Relaxed structures from a DFT study of an O vacancy holding one H in amorphous In-Ga-Zn oxide (In:Ga:Zn = 1:1:4)

They can include metastable forms and reference structures, such as a clean host or a free molecule. Learned potentials proposed many of the starting structures, and made any amorphous part.

A periodic cell (Ga12HIn12O83Zn48, charge +1), relaxed in HSE06:
156
Lattice="12.4251 0 0 0 12.4251 0 0 0 12.4251" pbc="T T T"
Zn 3.975 4.386 0.239
Zn 5.75 1.561 0.339
O 4.058 0.555 0.436
Zn 5.726 9.39 0.426
Zn 10.7 3.358 0.461
O 2.215 3.452 0.539
O 9.626 10.041 0.554
O 2.222 10.808 0.576
O 5.596 3.51 0.846
Zn 7.528 3.979 0.833
Ga 1.055 12.283 0.824
O 11.264 5.164 1.017
O 4.153 8.451 1.05
In 0.983 5.32 1.223
O 3.044 5.926 1.182
O 11.661 11.932 1.183
O 8.967 0.389 1.395
Zn 7.586 6.826 1.385
O 12.347 8.788 1.354
O 9.548 7.352 1.561
Ga 10.585 8.839 1.736
Zn 8.212 11.04 1.704
O 6.649 10.072 1.957
O 10.793 2.473 2.114
Zn 3.287 9.994 2.115
Ga 10.606 0.682 2.216
O 1.438 0.919 2.212
Ga 2.158 2.611 2.162
O 6.185 1.285 2.341
Zn 4.395 0.531 2.423
O 8.123 4.59 2.586
In 4.075 7.021 2.627
Zn 10.869 6.024 2.683
Zn 5.516 3.137 2.829
O 6.25 6.891 2.796
O 3.711 2.349 3.046
O 1.103 3.84 3.046
O 0.426 6.507 3.017
Zn 7.767 0.705 3.185
Zn 9.442 3.426 3.299
O 2.772 8.613 3.336
Zn 6.562 8.773 3.333
O 3.695 11.472 3.355
In 0.686 8.571 3.452
O 8.837 11.444 3.51
O 10.778 9.048 3.609
O 0.629 10.656 3.697
Zn 1.832 12.139 3.888
O 11.116 0.589 3.981
Zn 7.185 5.475 4.048
Zn 0.009 2.44 4.069
O 9.909 6.191 4.298
O 8.262 2.083 4.407
Zn 1.563 5.328 4.402
O 3.389 6.268 4.422
O 5.776 4.122 4.478
In 11.268 11.052 4.643
O 10.851 3.378 4.682
O 8.073 8.741 4.741
Ga 9.776 7.93 4.782
O 5.316 8.985 4.818
O 1.504 1.327 4.947
Zn 4.817 10.982 4.912
Zn 3.21 2.342 4.974
Ga 8.208 10.629 4.985
Zn 9.963 1.667 5.254
Zn 6.614 2.488 5.436
In 3.335 8.35 5.415
O 6.657 11.483 5.457
Zn 10.933 5.081 5.586
O 4.89 1.625 5.669
O 1.228 8.555 5.723
O 2.659 4.077 5.806
In 4.517 5.111 5.901
O 0.33 5.736 5.986
O 7.124 6.053 5.957
O 3.259 10.49 6.107
O 9.699 10.77 6.066
In 6.502 7.99 6.33
O 10.534 8.057 6.435
O 0.007 11.607 6.398
O 4.572 7.119 6.681
Zn 1.359 10.262 6.708
Zn 0.008 7.504 6.78
In 0.969 0.982 7.013
O 10.268 1.265 7.042
O 0.303 2.864 7.171
O 7.357 2.976 7.214
O 9.916 4.803 7.243
Zn 7.99 4.864 7.225
Zn 6.931 11.39 7.331
Zn 4.4 2.05 7.417
In 1.38 4.599 7.447
Zn 9.363 9.192 7.506
Zn 10.856 11.932 7.547
O 7.371 9.389 7.604
O 2.895 0.677 7.772
O 4.572 4.131 7.832
Zn 3.772 11.271 7.818
Zn 11 3.252 7.879
Zn 8.657 1.786 7.985
O 8.009 0.04 8.632
In 10.338 6.41 8.616
Zn 4.088 7.258 8.552
O 3.976 9.251 8.574
O 5.519 11.462 8.643
O 2.542 6.019 8.71
Zn 6.167 3.47 8.768
O 12.207 4.915 8.837
O 12.285 7.689 8.768
O 1.132 10.375 8.766
O 10.268 10.469 8.783
O 12.301 0.468 8.977
O 5.157 1.874 9.253
Zn 11.872 9.453 9.337
O 9.808 2.604 9.358
O 7.382 4.766 9.463
O 5.839 7.529 9.454
Zn 3.281 1.302 9.642
Zn 3.578 4.559 9.59
In 5.892 9.59 9.556
Ga 8.981 11.397 9.738
Zn 6.282 0.421 9.789
Zn 2.601 9.564 9.773
Zn 1.198 6.83 9.925
O 2.512 3.005 9.986
Ga 0.915 11.834 10.066
Zn 11.201 1.539 10.167
H 9.889 7.817 10.29
O 2.835 11.824 10.251
Zn 8.886 3.954 10.427
O 7.848 10.181 10.498
Ga 12.015 4.683 10.633
O 10.284 5.344 10.644
In 6.523 6.188 10.793
O 9.955 12.374 11.022
O 4.459 5.604 11.15
O 2.114 8.261 11.094
O 12.246 10.47 11.116
O 10.013 8.09 11.221
O 11.917 2.976 11.347
O 4.916 10.286 11.367
O 6.875 0.706 11.526
Zn 1.423 2.504 11.465
O 0.841 5.692 11.508
O 0.864 0.601 11.59
Ga 8.521 9.022 11.732
Ga 3.683 11.52 11.877
Zn 8.607 1.156 12.075
Zn 3.433 7.184 12.068
Ga 10.883 11.216 12.126
O 8.884 3.043 12.185
O 7.066 8.089 12.232
O 7.866 5.638 12.269
Zn 9.919 6.249 12.309
Zn 0.992 9.257 12.31

A periodic cell (Ga12HIn12O83Zn48, charge +1), relaxed in r2SCAN:
156
Lattice="12.4251 0 0 0 12.4251 0 0 0 12.4251" pbc="T T T"
Zn 3.825 4.237 0.058
Zn 5.777 1.552 0.294
Zn 5.746 9.385 0.311
O 4.067 0.577 0.354
Zn 10.632 3.25 0.471
O 9.604 9.923 0.464
O 2.237 10.769 0.571
O 2.001 3.473 0.728
Zn 7.459 3.98 0.74
O 5.522 3.482 0.77
O 9.265 0.027 0.893
Ga 1.037 12.224 0.915
O 11.22 5.076 0.957
O 4.196 8.434 1.021
O 3.02 5.902 1.105
In 0.942 5.365 1.158
Zn 7.597 6.822 1.335
O 12.377 8.631 1.274
O 11.695 11.832 1.322
Zn 8.083 11.112 1.535
O 9.556 7.274 1.584
Ga 10.597 8.784 1.589
O 6.559 10.139 1.888
O 10.342 2.307 2.053
Zn 3.344 9.959 2.08
Ga 10.441 0.521 2.317
Zn 4.271 0.59 2.329
O 1.619 0.808 2.275
O 6.148 1.268 2.326
Ga 2.031 2.599 2.349
O 7.992 4.548 2.537
Zn 10.785 5.875 2.63
In 4.07 6.953 2.574
Zn 5.514 3.164 2.775
O 6.254 6.906 2.759
O 0.381 6.425 2.999
O 3.704 2.397 3.072
Zn 6.482 8.811 3.232
Zn 9.249 3.337 3.299
O 0.984 3.727 3.325
In 0.68 8.504 3.344
O 2.774 8.573 3.303
O 3.777 11.445 3.294
O 8.81 11.626 3.326
O 10.812 9.052 3.501
Zn 7.312 0.549 3.615
O 0.751 10.575 3.669
O 11.143 0.557 4.034
Zn 7.182 5.5 4.023
Zn 1.954 12.047 3.974
O 9.844 6.146 4.247
Zn 1.559 5.325 4.366
O 3.361 6.239 4.399
O 8.175 2.024 4.485
O 5.767 4.137 4.462
Ga 9.716 7.93 4.509
Zn 0.069 2.55 4.629
O 8.062 8.784 4.555
O 10.683 3.385 4.665
In 11.447 11.031 4.651
O 5.307 9.038 4.79
Ga 8.337 10.64 4.806
Zn 4.843 11.007 4.869
Zn 3.312 2.248 5.007
O 1.647 1.198 5.057
Zn 9.929 1.611 5.228
O 6.767 11.587 5.224
In 3.309 8.394 5.387
Zn 6.621 2.622 5.512
Zn 10.908 5.057 5.553
O 4.987 1.581 5.753
O 2.735 4.002 5.808
O 1.222 8.543 5.84
In 4.533 5.14 5.89
O 7.147 6.09 5.927
O 9.781 10.614 5.938
O 0.327 5.725 5.973
O 3.228 10.61 6.056
O 10.435 7.91 6.284
In 6.48 8.017 6.289
O 0.066 11.558 6.452
H 10.143 7.023 6.601
O 4.548 7.152 6.648
O 0.159 2.861 6.7
Zn 0.107 7.412 6.915
Zn 1.389 10.211 6.877
O 10.247 1.138 6.999
In 0.975 0.984 7.087
O 7.433 3.124 7.233
Zn 6.915 11.528 7.159
In 1.438 4.53 7.343
Zn 8.095 5.01 7.284
O 10.03 5.185 7.329
Zn 4.423 2.11 7.468
Zn 9.272 9.167 7.508
O 7.315 9.527 7.457
Zn 10.868 11.864 7.508
Zn 11.05 3.487 7.846
Zn 3.748 11.402 7.768
O 2.909 0.843 7.919
Zn 8.694 1.824 7.898
O 4.563 4.178 7.869
O 7.999 0.075 8.536
Zn 4.051 7.322 8.526
O 3.941 9.326 8.481
O 5.522 11.552 8.513
O 2.505 6.079 8.679
O 10.269 10.43 8.7
Zn 6.21 3.566 8.782
O 12.116 7.598 8.826
O 0.127 4.322 8.901
O 1.062 10.31 8.878
O 12.394 0.546 8.982
In 9.969 6.892 9.085
O 9.843 2.71 9.218
O 5.249 1.947 9.269
O 5.845 7.584 9.332
O 7.431 4.913 9.399
In 5.907 9.66 9.428
Zn 11.792 9.414 9.518
Zn 3.567 4.641 9.589
Ga 8.989 11.413 9.635
Zn 6.323 0.44 9.737
Zn 3.389 1.378 9.817
Zn 2.681 9.643 9.817
Zn 1.194 6.886 9.935
Zn 11.174 1.596 10.069
Ga 0.864 11.838 10.145
O 2.812 11.847 10.243
Zn 8.88 3.985 10.344
O 7.868 10.174 10.395
O 10.348 5.321 10.504
O 2.911 3.083 10.568
Ga 12.054 4.616 10.606
O 9.999 0.027 10.81
In 6.508 6.295 10.779
O 10.031 7.922 11.048
O 4.462 5.681 11.129
O 2.102 8.294 11.071
O 12.121 10.555 11.187
O 4.86 10.248 11.266
O 11.877 2.931 11.385
O 6.867 0.594 11.515
O 0.817 5.714 11.458
Ga 8.621 8.929 11.538
Zn 1.387 2.461 11.599
O 0.867 0.584 11.683
Zn 8.607 1.181 11.922
Ga 3.668 11.506 11.865
Zn 3.431 7.201 12.041
O 8.812 3.055 12.062
O 7.095 8.097 12.144
O 7.897 5.638 12.214
Zn 9.952 6.256 12.224
Ga 10.684 11.406 12.247
Zn 0.937 9.322 12.253

A periodic cell (Ga12HIn12O83Zn48, charge +1), relaxed in HSE06:
156
Lattice="12.4251 0 0 0 12.4251 0 0 0 12.4251" pbc="T T T"
Zn 3.894 4.336 0.205
Zn 5.772 1.552 0.303
Zn 5.747 9.368 0.314
O 4.074 0.571 0.365
Zn 10.633 3.252 0.478
O 9.611 9.919 0.455
O 2.236 10.769 0.577
O 2.07 3.482 0.7
O 9.273 0.018 0.845
O 5.552 3.489 0.813
Zn 7.493 3.979 0.772
Ga 1.028 12.213 0.933
O 11.239 5.066 0.983
O 4.193 8.438 1.034
In 0.952 5.347 1.171
O 3.019 5.931 1.156
Zn 7.608 6.832 1.337
O 12.377 8.643 1.266
O 11.682 11.83 1.317
Zn 8.081 11.115 1.501
O 9.563 7.278 1.591
Ga 10.6 8.784 1.58
O 6.559 10.147 1.877
O 10.286 2.298 2.042
Zn 3.324 9.97 2.094
Ga 10.403 0.517 2.296
Zn 4.285 0.595 2.333
O 1.615 0.827 2.265
O 6.153 1.275 2.339
Ga 2.051 2.606 2.324
O 8.008 4.558 2.567
Zn 10.812 5.921 2.64
In 4.078 6.989 2.601
Zn 5.522 3.154 2.816
O 6.249 6.915 2.752
O 0.406 6.442 2.982
O 3.702 2.4 3.078
Zn 6.51 8.817 3.214
Zn 9.253 3.33 3.324
O 1.011 3.75 3.287
In 0.69 8.512 3.316
O 2.774 8.575 3.314
O 3.78 11.46 3.302
O 8.781 11.67 3.276
O 10.845 9.048 3.487
Zn 7.31 0.576 3.646
O 0.8 10.583 3.622
O 11.137 0.561 3.99
Zn 7.173 5.52 4.029
Zn 1.962 12.092 3.96
O 9.892 6.204 4.261
Zn 1.555 5.347 4.37
O 3.365 6.253 4.408
O 8.181 2.036 4.522
O 5.76 4.169 4.49
O 8.082 8.812 4.526
Zn 0.105 2.599 4.645
Ga 9.749 7.983 4.562
In 11.503 11.054 4.568
O 10.711 3.393 4.677
O 5.301 9.011 4.754
Ga 8.361 10.661 4.758
Zn 4.85 10.974 4.852
Zn 3.291 2.262 5.011
O 1.617 1.223 5.068
Zn 9.965 1.609 5.222
O 6.782 11.559 5.235
In 3.298 8.384 5.393
Zn 6.628 2.657 5.542
Zn 10.899 5.081 5.556
O 4.985 1.626 5.741
O 2.711 4.017 5.824
O 1.214 8.539 5.828
O 9.848 10.643 5.787
In 4.499 5.137 5.902
O 7.205 6.131 5.925
O 0.331 5.727 5.98
O 3.25 10.55 6.051
In 6.472 8.021 6.229
O 10.405 7.925 6.339
O 0.053 11.559 6.422
H 10.122 7.029 6.619
O 4.561 7.152 6.638
O 0.164 2.874 6.758
Zn 1.377 10.219 6.84
Zn 0.067 7.426 6.897
O 10.246 1.08 6.986
In 0.921 0.968 7.103
Zn 6.934 11.474 7.172
O 7.457 3.13 7.255
Zn 8.092 5.025 7.3
O 10.023 5.21 7.336
Zn 10.707 11.708 7.298
In 1.43 4.543 7.364
Zn 4.403 2.101 7.461
O 7.272 9.472 7.468
O 2.902 0.775 7.835
Zn 3.761 11.364 7.754
Zn 8.726 1.809 7.889
Zn 11.061 3.553 7.878
O 4.567 4.184 7.858
Zn 9.095 8.882 7.863
O 7.998 0.066 8.532
Zn 4.065 7.313 8.52
O 3.934 9.314 8.504
O 5.532 11.519 8.515
O 2.527 6.066 8.685
O 10.206 10.384 8.654
Zn 6.2 3.556 8.764
O 12.138 7.617 8.834
O 0.082 4.497 8.895
O 1.057 10.34 8.85
O 0.066 0.624 9.031
In 10.057 6.837 9.147
O 9.86 2.716 9.206
O 5.216 1.939 9.257
O 7.412 4.903 9.424
O 5.806 7.586 9.422
Zn 11.793 9.457 9.452
In 5.873 9.651 9.462
Zn 3.549 4.608 9.614
Ga 8.993 11.408 9.622
Zn 6.31 0.446 9.714
Zn 3.328 1.329 9.723
Zn 2.642 9.644 9.801
Zn 1.2 6.858 9.929
Zn 11.184 1.59 10.05
Ga 0.869 11.85 10.157
O 2.712 3.02 10.317
Zn 8.879 3.975 10.343
O 2.808 11.82 10.252
O 7.888 10.143 10.372
O 10.358 5.291 10.544
Ga 12.076 4.598 10.638
O 10.01 0.013 10.783
In 6.499 6.269 10.802
O 10.043 7.89 11.1
O 2.098 8.288 11.065
O 4.453 5.646 11.166
O 12.118 10.559 11.165
O 4.878 10.274 11.289
O 11.885 2.922 11.395
O 6.861 0.638 11.49
O 0.824 5.709 11.486
Ga 8.633 8.909 11.535
Zn 1.406 2.443 11.592
O 0.887 0.568 11.711
Zn 8.61 1.181 11.892
Ga 3.662 11.511 11.872
O 8.815 3.053 12.06
Zn 3.417 7.212 12.058
O 7.881 5.634 12.228
O 7.109 8.093 12.152
Zn 0.926 9.328 12.235
Ga 10.687 11.405 12.234
Zn 9.953 6.238 12.256

A periodic cell (Ga12HIn12O83Zn48, charge +1), relaxed in r2SCAN:
156
Lattice="12.4251 0 0 0 12.4251 0 0 0 12.4251" pbc="T T T"
Zn 5.741 1.606 0.333
Zn 3.957 4.427 0.274
O 4.052 0.603 0.433
Zn 5.758 9.417 0.435
Zn 10.691 3.313 0.515
O 2.21 3.483 0.506
O 2.229 10.837 0.584
O 9.529 10.047 0.653
Ga 0.994 12.288 0.782
O 5.583 3.549 0.856
Zn 7.52 3.972 0.874
O 11.124 5.175 1.032
Ga 10.56 8.482 1.048
O 11.603 11.921 1.046
O 4.167 8.471 1.059
O 3.001 5.957 1.193
In 0.913 5.348 1.276
O 12.329 8.686 1.308
O 8.906 0.401 1.409
Zn 7.624 6.935 1.39
Zn 8.218 10.956 1.75
O 9.459 7.387 1.98
O 6.572 10.105 2.028
O 10.833 2.413 2.15
Ga 2.151 2.61 2.117
Zn 3.246 9.992 2.136
Ga 10.586 0.598 2.172
O 1.369 0.941 2.18
O 6.167 1.316 2.335
Zn 4.398 0.525 2.414
O 8.162 4.542 2.612
In 4.074 7.036 2.64
Zn 5.503 3.155 2.834
Zn 10.727 6.032 2.763
O 6.264 6.869 2.804
O 3.696 2.357 3.027
O 1.08 3.833 3.015
Zn 7.756 0.69 3.13
O 0.335 6.44 3.077
Zn 9.459 3.388 3.335
O 2.69 8.593 3.33
Zn 6.587 8.746 3.342
O 3.681 11.481 3.348
In 0.572 8.55 3.436
O 8.86 11.431 3.518
O 0.635 10.673 3.553
Zn 1.807 12.14 3.849
O 11.122 0.526 3.945
Zn 12.39 2.36 3.921
Zn 7.234 5.474 4.048
O 11.019 8.89 4.21
O 8.253 2.035 4.406
Zn 1.534 5.312 4.412
O 3.36 6.261 4.426
O 5.802 4.125 4.473
O 9.846 6.071 4.476
In 11.287 10.973 4.623
O 10.859 3.294 4.715
O 8.08 8.703 4.824
O 5.293 8.978 4.791
O 1.498 1.336 4.904
Zn 4.819 10.987 4.883
Zn 3.2 2.339 4.952
Ga 9.758 7.811 4.982
Ga 8.194 10.614 4.969
Zn 9.946 1.54 5.199
Zn 6.619 2.464 5.408
In 3.299 8.367 5.408
O 6.644 11.476 5.452
Zn 11.007 4.969 5.61
O 4.885 1.637 5.652
O 2.642 4.08 5.782
O 1.217 8.604 5.805
In 4.532 5.125 5.882
O 7.091 6.036 5.978
O 0.303 5.779 6.086
O 3.264 10.524 6.086
O 9.662 10.808 6.077
In 6.467 8.001 6.337
O 0.016 11.633 6.356
O 4.542 7.131 6.683
Zn 1.383 10.322 6.737
Zn 12.41 7.589 6.787
O 10.257 7.763 6.867
In 0.99 1.018 6.971
O 10.237 1.291 7.021
O 0.295 2.905 7.191
O 7.346 2.968 7.214
Zn 7.987 4.835 7.18
O 9.919 4.79 7.31
Zn 6.93 11.423 7.325
Zn 4.424 2.064 7.407
Zn 9.303 9.384 7.438
In 1.458 4.59 7.484
Zn 10.902 11.993 7.535
O 7.339 9.403 7.617
O 2.907 0.716 7.761
Zn 10.944 3.096 7.792
O 4.552 4.156 7.829
Zn 3.78 11.308 7.792
Zn 8.599 1.739 8.004
In 10.67 6.272 8.551
Zn 4.088 7.286 8.561
O 3.983 9.279 8.555
O 5.508 11.515 8.624
O 2.551 6.078 8.745
O 1.153 10.389 8.746
O 10.323 10.517 8.674
O 8.034 12.421 8.653
Zn 6.159 3.518 8.778
O 12.184 7.738 8.843
O 12.368 4.993 8.924
O 12.321 0.505 8.952
O 5.17 1.91 9.249
O 9.799 2.595 9.329
O 5.856 7.531 9.412
Zn 11.877 9.549 9.415
O 7.385 4.821 9.454
In 5.886 9.618 9.547
Zn 3.291 1.348 9.638
Zn 3.613 4.609 9.613
Zn 6.292 0.431 9.788
Zn 2.62 9.595 9.775
Ga 9.057 11.364 9.781
O 2.489 3.067 9.912
Zn 1.2 6.839 9.969
Ga 0.963 11.887 10.052
Zn 11.197 1.54 10.19
O 2.882 11.863 10.225
Zn 8.843 3.907 10.375
O 10.236 5.375 10.438
O 7.799 10.15 10.409
Ga 11.993 4.696 10.689
In 6.508 6.242 10.834
H 10.095 10.107 10.851
O 9.963 0.108 10.996
O 2.125 8.273 11.079
O 12.414 10.538 11.126
O 4.448 5.637 11.172
Zn 1.443 2.545 11.427
O 11.892 3.001 11.372
O 4.906 10.293 11.38
O 6.867 0.774 11.514
O 0.921 0.673 11.559
O 0.753 5.76 11.581
Ga 8.62 9.035 11.619
O 10.085 7.897 11.705
Ga 3.688 11.552 11.884
Ga 10.794 11.129 11.994
Zn 8.611 1.174 12.078
Zn 3.424 7.221 12.096
O 8.888 3.087 12.173
Zn 9.793 6.048 12.244
O 7.109 8.128 12.196
O 7.836 5.637 12.319
Zn 1.043 9.29 12.338

A periodic cell (Ga12HIn12O83Zn48, charge +1), relaxed in HSE06:
156
Lattice="12.4251 0 0 0 12.4251 0 0 0 12.4251" pbc="T T T"
Zn 5.732 1.601 0.341
Zn 3.957 4.428 0.275
O 4.049 0.59 0.432
Zn 5.751 9.399 0.443
Zn 10.693 3.315 0.528
O 2.2 3.493 0.522
O 9.528 10.051 0.632
O 2.221 10.84 0.591
Ga 0.987 12.29 0.779
O 5.583 3.552 0.859
Zn 7.522 3.984 0.87
O 11.135 5.177 1.017
Ga 10.56 8.493 1.018
O 11.597 11.932 1.039
O 4.153 8.471 1.072
O 3.006 5.956 1.203
In 0.922 5.348 1.268
O 12.318 8.704 1.305
O 8.901 0.401 1.411
Zn 7.619 6.942 1.377
Zn 8.227 10.947 1.749
O 9.467 7.389 1.942
O 6.58 10.095 2.022
Ga 2.135 2.617 2.124
Ga 10.575 0.591 2.174
O 1.368 0.945 2.172
O 10.825 2.404 2.161
Zn 3.236 9.997 2.153
O 6.15 1.319 2.342
Zn 4.381 0.534 2.412
O 8.145 4.532 2.621
In 4.062 7.042 2.641
Zn 10.751 6.064 2.74
Zn 5.489 3.156 2.836
O 6.249 6.879 2.788
O 3.68 2.365 3.024
O 1.069 3.84 3.016
O 0.354 6.458 3.048
Zn 7.739 0.692 3.13
Zn 9.438 3.374 3.349
O 2.684 8.591 3.34
Zn 6.585 8.748 3.344
In 0.573 8.56 3.421
O 3.681 11.488 3.359
O 8.822 11.443 3.517
O 0.642 10.671 3.566
Zn 1.802 12.155 3.844
O 11.107 0.5 3.942
Zn 12.369 2.369 3.913
Zn 7.202 5.484 4.034
O 11.04 8.895 4.223
O 8.241 2.029 4.411
Zn 1.533 5.327 4.402
O 3.362 6.269 4.424
O 5.778 4.14 4.482
O 9.878 6.094 4.452
In 11.312 10.969 4.641
O 10.847 3.286 4.732
O 8.094 8.709 4.812
O 5.292 8.966 4.792
O 1.485 1.347 4.911
Zn 3.188 2.353 4.945
Zn 4.82 10.976 4.892
Ga 9.767 7.82 4.981
Ga 8.199 10.616 4.971
Zn 9.937 1.521 5.191
Zn 6.612 2.484 5.419
In 3.304 8.364 5.408
O 6.647 11.45 5.476
O 4.874 1.662 5.649
Zn 10.991 4.98 5.599
O 2.634 4.093 5.792
O 1.236 8.599 5.816
In 4.509 5.124 5.885
O 7.135 6.058 5.966
O 0.297 5.779 6.077
O 3.284 10.505 6.109
O 9.678 10.8 6.06
In 6.477 7.996 6.318
O 0.039 11.642 6.36
O 4.558 7.125 6.669
Zn 1.396 10.315 6.742
Zn 12.402 7.594 6.77
O 10.264 7.755 6.861
In 1.001 1.025 6.975
O 10.236 1.282 7.014
O 0.316 2.901 7.245
O 7.366 2.978 7.212
Zn 8.003 4.843 7.174
O 9.938 4.801 7.317
Zn 6.934 11.376 7.349
Zn 4.414 2.064 7.406
Zn 9.311 9.38 7.428
In 1.44 4.61 7.469
Zn 10.925 11.994 7.541
O 7.349 9.369 7.606
O 2.905 0.71 7.766
Zn 10.935 3.082 7.763
O 4.56 4.161 7.822
Zn 3.786 11.297 7.815
Zn 8.606 1.728 8.006
Zn 4.103 7.282 8.546
In 10.698 6.266 8.552
O 3.98 9.266 8.583
O 5.515 11.485 8.646
O 2.558 6.067 8.728
O 10.317 10.52 8.668
O 8.036 12.414 8.655
Zn 6.165 3.515 8.756
O 12.178 7.742 8.835
O 1.149 10.39 8.752
O 12.398 5.021 8.945
O 12.322 0.501 8.955
O 5.185 1.898 9.228
O 9.806 2.598 9.32
O 5.855 7.531 9.439
Zn 11.87 9.552 9.417
O 7.379 4.813 9.467
Zn 3.311 1.337 9.642
Zn 3.602 4.602 9.606
In 5.871 9.604 9.577
Zn 6.303 0.427 9.784
Zn 2.603 9.585 9.781
Ga 9.056 11.357 9.78
O 2.526 3.047 9.957
Zn 1.199 6.821 9.956
Ga 0.962 11.887 10.053
Zn 11.195 1.541 10.19
O 2.876 11.853 10.234
Zn 8.858 3.91 10.373
O 10.248 5.383 10.431
O 7.799 10.139 10.395
Ga 11.994 4.697 10.7
In 6.503 6.223 10.828
H 10.101 10.108 10.837
O 9.955 0.107 10.993
O 2.114 8.26 11.082
O 12.409 10.545 11.127
O 4.451 5.634 11.173
Zn 1.44 2.547 11.442
O 11.892 3.003 11.372
O 4.902 10.291 11.395
O 6.863 0.797 11.51
O 0.927 0.67 11.561
O 0.759 5.752 11.587
Ga 8.611 9.034 11.611
O 10.08 7.909 11.686
Ga 3.679 11.543 11.89
Ga 10.791 11.141 11.987
Zn 8.605 1.176 12.081
Zn 3.418 7.216 12.102
O 8.894 3.091 12.175
Zn 9.793 6.06 12.236
O 7.11 8.129 12.189
O 7.832 5.645 12.308
Zn 1.039 9.297 12.333
